Relaxed structures: Im-3m K(111) on P63/mmc Na3As(0001)

3 cells of K(111) on 7 of Na3As(0001), with [1-21] along [5-4-10]; the film is strained by +2.0% and +2.0% in the plane and −0.5% along its normal. The learned potential PET-MAD placed the film on the substrate, for up to three pairs of terminations. DFT then relaxed up to 6 Å on each side of the interface, with the rest of the substrate held and the rest of the film rigid, and the same atoms of each slab alone.

The interface (As35K24Na105), relaxed in r2SCAN+rVV10:
164
Lattice="-2.5054 13.0182 0 -10.0214 -8.6788 0 0 0 46.08" pbc="T T F"
Na -10.02 -5.784 6.769
Na -7.514 -1.445 6.769
Na -2.503 -1.445 6.769
Na -10.02 2.894 6.769
Na -5.009 2.894 6.769
Na -7.514 7.234 6.769
Na -2.503 7.234 6.769
As -10.021 -2.895 8.198
As -5.01 -2.895 8.198
As -7.516 1.444 8.198
As -2.505 1.444 8.198
As -10.021 5.784 8.198
As -5.01 5.784 8.198
As -2.505 10.123 8.198
Na -7.515 -4.341 8.278
Na -10.02 -0.002 8.278
Na -5.009 -0.002 8.278
Na -7.515 4.338 8.278
Na -2.504 4.338 8.278
Na -5.009 8.677 8.278
Na -2.504 13.016 8.278
Na -10.027 -5.79 9.765
Na -7.522 -1.451 9.765
Na -2.511 -1.451 9.765
Na -10.027 2.888 9.765
Na -5.016 2.888 9.765
Na -7.522 7.228 9.765
Na -2.511 7.228 9.765
Na -10.034 -2.895 11.183
Na -5.023 -2.895 11.183
Na -7.529 1.445 11.183
Na -2.518 1.445 11.183
Na -10.034 5.784 11.183
Na -5.023 5.784 11.183
Na -2.518 10.124 11.183
As -10.021 -5.786 12.702
Na -7.516 -4.339 12.702
As -7.516 -1.447 12.702
As -2.505 -1.446 12.702
Na -10.021 0 12.702
Na -5.011 0 12.702
Na 0 0 12.702
As -10.021 2.893 12.702
As -5.011 2.893 12.702
Na -7.516 4.339 12.702
Na -2.505 4.339 12.702
As -7.516 7.232 12.702
As -2.505 7.232 12.702
Na -5.011 8.679 12.702
Na -10.021 -2.893 14.212
Na -5.011 -2.893 14.212
Na -7.516 1.447 14.212
Na -2.505 1.446 14.212
Na -10.021 5.786 14.212
Na -5.011 5.786 14.212
Na -2.505 10.125 14.212
Na -10.021 -5.786 15.656
Na -7.516 -1.447 15.656
Na -2.505 -1.446 15.656
Na -10.021 2.893 15.656
Na -5.011 2.893 15.656
Na -7.516 7.232 15.656
Na -2.505 7.232 15.656
Na -7.516 -4.339 17.166
As -10.021 -2.893 17.166
As -5.011 -2.893 17.166
Na -10.021 0 17.166
Na -5.011 0 17.166
Na 0 0 17.166
As -7.516 1.447 17.166
As -2.505 1.446 17.166
Na -7.516 4.339 17.166
Na -2.505 4.339 17.166
As -10.021 5.786 17.166
As -5.011 5.786 17.166
Na -5.011 8.679 17.166
As -2.505 10.125 17.166
Na -10.021 -5.786 18.676
Na -7.516 -1.447 18.676
Na -2.505 -1.446 18.676
Na -10.021 2.893 18.676
Na -5.011 2.893 18.676
Na -7.516 7.232 18.676
Na -2.505 7.232 18.676
Na -10.021 -2.893 20.121
Na -5.011 -2.893 20.121
Na -7.516 1.447 20.121
Na -2.505 1.446 20.121
Na -10.021 5.786 20.121
Na -5.011 5.786 20.121
Na -2.505 10.125 20.121
As -10.021 -5.786 21.631
Na -7.516 -4.339 21.631
As -7.516 -1.447 21.631
As -2.505 -1.446 21.631
Na -10.021 0 21.631
Na -5.011 0 21.631
Na 0 0 21.631
As -10.021 2.893 21.631
As -5.011 2.893 21.631
Na -7.516 4.339 21.631
Na -2.505 4.339 21.631
As -7.516 7.232 21.631
As -2.505 7.232 21.631
Na -5.011 8.679 21.631
Na -4.986 -2.98 23.149
Na -9.966 -2.812 23.149
Na -2.504 10.124 23.065
Na -2.549 1.445 23.171
Na -7.481 1.479 23.172
Na -10.113 5.813 23.155
Na -4.994 5.75 23.171
Na -10.21 -5.619 24.537
Na -7.319 -1.378 24.532
Na -7.547 7.027 24.534
Na -2.58 -1.425 24.59
Na -9.942 2.936 24.582
Na -2.512 7.155 24.598
Na -4.999 2.9 24.676
Na -10.002 -8.631 25.819
Na -10.004 -0.024 25.872
Na -5.051 8.693 25.91
As -2.507 10.14 25.905
Na -7.527 -4.347 25.997
As -10.037 -2.889 26.148
As -5.021 -2.884 26.143
As -7.503 1.38 26.235
As -2.454 1.493 26.24
As -10.008 5.769 26.155
As -5.072 5.816 26.236
Na -4.912 -0.013 26.397
Na -7.563 4.258 26.404
Na -2.548 4.436 26.433
Na -9.916 -5.847 27.424
Na -7.597 -1.524 27.4
Na -7.545 7.337 27.403
Na -2.016 -1.557 27.616
Na -10.416 2.629 27.588
Na -2.569 7.749 27.619
Na -5.02 2.875 27.711
K -10.211 -2.856 29.603
K -4.891 -2.752 29.602
K -9.923 5.605 29.623
K -7.798 1.197 29.856
K -2.22 1.389 29.941
K -5.088 6.095 29.854
K -2.595 10.115 31.576
K -7.608 -4.365 32.605
K -5.173 2.894 32.625
K -4.215 -1.421 33.639
K -1.889 5.841 33.626
K -9.397 4.159 33.677
K -8.497 -0.038 34.924
K -0.981 1.409 34.924
K -5.992 7.194 34.924
K -7.66 -4.376 36.711
K -5.155 2.856 36.711
K -2.65 10.088 36.711
K -4.315 -1.484 38.03
K -9.326 4.301 38.03
K -1.81 5.748 38.03
K -8.495 -0.045 39.281
K -0.98 1.401 39.281
K -5.99 7.187 39.281

The strained slab of Im-3m K(111) alone (K24), relaxed in r2SCAN+rVV10:
24
Lattice="-2.5054 13.0182 0 -10.0214 -8.6788 0 0 0 24" pbc="T T F"
K -10.962 -3.278 6.98
K -5.071 -2.112 6.975
K -9.516 5.216 6.979
K -8.636 0.49 8.184
K -1.412 1.021 8.195
K -5.479 7.007 8.191
K -5.178 2.835 9.766
K -2.671 10.068 9.752
K -7.689 -4.396 9.939
K -4.33 -1.488 11.32
K -9.346 4.276 11.323
K -1.848 5.741 11.329
K -8.507 -0.042 12.667
K -0.991 1.404 12.667
K -6.002 7.19 12.667
K -7.67 -4.38 14.454
K -5.165 2.852 14.454
K -2.659 10.084 14.454
K -4.325 -1.489 15.774
K -9.336 4.297 15.774
K -1.82 5.744 15.774
K -8.505 -0.049 17.025
K -0.989 1.397 17.025
K -6 7.183 17.025
